Relaxed surfaces of Ge29Se27 (Cm)

Miller indices refer to the conventional cell with roughly a = 29.7 Å, b = 4.1 Å, c = 27.2 Å, beta = 86.8°. A slab's termination, or an adsorbate's site, needn't be the most stable one. Unless it was free, the lattice is the bulk crystal's, which may come from another functional.

A (100) slab (29 Ge and 27 Se atoms), relaxed in r2SCAN+D4 with the first 20 atoms held:
56
Lattice="4.0863 0 0 0 26.4826 0 0 0 28.3748" pbc="T T F"
Se 2.043 21.358 11.473
Se 2.043 17.811 11.63
Se 2.043 6.747 11.842
Se 2.043 14.216 11.848
Se 2.043 10.626 12.137
Ge 0 0.946 12.695
Se 0 2.818 14.323
Se 2.043 20.04 14.672
Se 2.043 16.429 14.924
Se 2.043 23.949 15.001
Se 2.043 12.793 15.125
Se 2.043 9.183 15.313
Ge 2.043 1.7 15.563
Se 2.043 5.592 15.557
Ge 2.043 21.875 16.19
Ge 0 25.249 16.195
Ge 2.043 18.342 16.338
Ge 2.043 14.695 16.544
Ge 2.043 11.065 16.754
Ge 2.043 7.48 16.967
Se 0 21.225 7.015
Se 0 24.942 7.013
Se 0 17.567 7.192
Se 0 13.938 7.424
Se 0 10.337 7.579
Ge 0 0.62 8.205
Se 0 6.485 8.476
Ge 0 23.122 8.474
Ge 0 19.482 8.611
Ge 0 15.852 8.829
Ge 0 12.204 9.047
Ge 0 8.673 9.283
Ge 2.043 0.194 9.676
Ge 2.043 23.096 9.863
Ge 2.043 19.526 9.997
Ge 2.043 15.924 10.205
Ge 2.043 12.295 10.448
Ge 2.043 8.789 10.625
Ge 0 5.418 10.67
Se 2.043 24.902 11.339
Se 2.043 2.002 11.381
Ge 2.043 3.737 17.076
Ge 0 21.98 17.534
Ge 0 18.43 17.73
Ge 0 14.791 17.913
Ge 0 11.18 18.132
Ge 0 7.644 18.337
Ge 0 3.937 18.389
Se 0 24.163 18.378
Se 0 20.29 19.215
Se 0 16.684 19.344
Se 0 13.075 19.556
Se 0 9.494 19.811
Se 0 5.811 19.927
Se 0 2.42 20.251
Ge 2.043 3.891 21.15

A (201) slab (29 Ge and 27 Se atoms), relaxed in r2SCAN+D4 with the first 36 atoms held:
56
Lattice="4.0863 0 0 2.0432 29.3524 0 0 0 31.285" pbc="T T F"
Se 2.043 22.492 11.343
Ge 4.086 16.306 11.559
Ge 2.043 20.187 11.927
Se 4.086 14.018 12.198
Se 4.086 7.951 12.676
Se 2.043 25.763 12.974
Ge 4.086 5.589 13.098
Ge 4.086 19.574 13.143
Ge 2.043 23.446 13.519
Se 4.086 17.28 13.725
Se 4.086 11.191 14.243
Ge 2.043 5.142 14.408
Ge 4.086 22.805 14.74
Se 2.043 28.942 14.736
Ge 4.086 8.892 14.836
Se 2.043 2.777 14.961
Ge 2.043 26.628 15.188
Se 4.086 20.51 15.316
Se 4.086 14.42 15.867
Ge 2.043 8.319 16.068
Ge 4.086 12.112 16.427
Ge 4.086 25.959 16.371
Ge 4.086 3.049 16.636
Se 2.043 6.023 16.623
Ge 4.086 0.531 16.938
Se 4.086 23.67 16.937
Se 4.086 17.678 17.493
Ge 2.043 11.506 17.667
Ge 4.086 15.37 18.042
Ge 4.086 29.095 18.073
Se 2.043 9.208 18.264
Se 4.086 26.772 18.587
Se 4.086 20.94 19.063
Ge 2.043 14.766 19.263
Ge 4.086 18.64 19.669
Se 2.043 12.463 19.84
Se 2.043 12.246 6.992
Se 2.043 16.055 8.088
Ge 2.043 10.266 8.399
Ge 2.043 13.774 8.756
Se 2.043 19.238 9.752
Ge 4.086 13.211 9.976
Se 4.086 10.84 10.067
Ge 2.043 16.928 10.3
Se 2.043 0.64 20.293
Ge 2.043 18.037 20.93
Ge 2.043 28.265 21.034
Se 4.086 24.15 21.098
Ge 4.086 21.792 21.263
Se 2.043 15.716 21.445
Ge 2.043 21.25 22.488
Ge 2.043 24.775 22.768
Ge 4.086 27.182 22.89
Se 2.043 18.946 23.133
Se 2.043 28.689 23.515
Se 2.043 22.826 24.227

A (401) slab (58 Ge and 54 Se atoms), relaxed in r2SCAN+D4 with the first 70 atoms held:
112
Lattice="4.0863 0 0 2.0432 53.9765 0 0 0 31.2908" pbc="T T F"
Ge 2.043 21.821 11.135
Se 2.043 52.885 11.358
Ge 4.086 17.973 11.712
Ge 4.086 43.269 11.683
Ge 2.043 50.568 11.945
Ge 2.043 25.313 11.981
Ge 2.043 31.265 11.982
Se 2.043 4.246 12.147
Se 4.086 12.354 12.145
Se 4.086 37.635 12.065
Ge 4.086 21.495 12.475
Ge 4.086 46.831 12.49
Se 4.086 15.889 12.833
Se 4.086 41.175 12.803
Ge 2.043 28.896 12.887
Ge 4.086 53.816 12.859
Ge 4.086 2.834 13.04
Ge 4.086 24.952 13.291
Ge 4.086 50.314 13.27
Se 4.086 19.409 13.592
Se 4.086 44.71 13.571
Se 4.086 6.585 14.083
Ge 4.086 28.407 14.18
Se 4.086 22.868 14.396
Se 4.086 48.227 14.423
Se 2.043 34.861 14.618
Se 4.086 52.186 14.678
Se 4.086 10.108 14.815
Se 2.043 38.817 14.816
Ge 4.086 4.396 15.066
Se 4.086 26.278 15.243
Se 4.086 13.636 15.606
Se 2.043 42.323 15.639
Ge 4.086 8.023 15.949
Ge 2.043 36.75 15.999
Se 4.086 29.775 16.184
Ge 2.043 4.281 16.446
Se 4.086 17.191 16.392
Se 2.043 45.87 16.389
Ge 2.043 33.251 16.454
Ge 4.086 11.533 16.71
Ge 2.043 40.214 16.744
Se 4.086 20.737 17.122
Ge 2.043 28.385 17.208
Se 2.043 49.439 17.177
Ge 2.043 7.766 17.283
Ge 4.086 36.502 17.326
Ge 4.086 15.085 17.485
Ge 2.043 43.776 17.515
Se 2.043 2.122 17.557
Se 4.086 34.201 17.949
Ge 2.043 11.246 18.061
Ge 4.086 39.922 18.102
Se 2.043 52.951 18.113
Ge 4.086 18.653 18.269
Ge 2.043 47.325 18.268
Se 2.043 5.674 18.38
Se 4.086 24.413 18.491
Ge 2.043 14.797 18.816
Ge 4.086 43.477 18.845
Ge 4.086 2.793 19.115
Ge 4.086 22.095 19.078
Ge 2.043 50.816 19.114
Se 2.043 9.162 19.198
Se 2.043 29.75 19.28
Se 4.086 37.858 19.278
Ge 2.043 18.359 19.623
Ge 4.086 46.999 19.608
Se 2.043 12.703 19.936
Se 4.086 41.393 19.966
Se 2.043 35 6.969
Se 2.043 9.289 7.592
Se 2.043 13.276 7.689
Ge 2.043 32.656 7.706
Se 2.043 38.592 7.684
Se 2.043 16.804 8.497
Se 2.043 42.119 8.472
Ge 2.043 36.47 8.778
Ge 2.043 11.218 8.898
Ge 4.086 32.796 9.247
Se 2.043 20.362 9.255
Se 2.043 45.674 9.252
Ge 2.043 7.721 9.471
Ge 2.043 14.695 9.596
Ge 2.043 40.006 9.571
Se 2.043 23.916 10.049
Se 2.043 49.22 9.981
Ge 4.086 10.98 10.217
Ge 4.086 36.223 10.155
Ge 2.043 43.566 10.344
Ge 2.043 18.266 10.368
Se 4.086 30.633 10.445
Se 4.086 8.719 10.935
Ge 4.086 39.712 10.932
Ge 4.086 14.411 10.97
Se 2.043 27.429 10.982
Ge 2.043 47.14 11.122
Se 4.086 34.165 11.251
Ge 4.086 28.114 19.475
Ge 4.086 0.423 20.007
Ge 2.043 25.357 19.958
Ge 2.043 21.839 20.397
Ge 4.086 50.417 20.444
Se 2.043 16.242 20.702
Se 4.086 44.912 20.726
Ge 4.086 53.963 21.26
Se 2.043 19.755 21.555
Se 4.086 48.34 21.561
Se 2.043 23.733 21.776
Se 4.086 51.84 22.405
Se 2.043 1.131 23.371
Ge 2.043 53.488 23.967
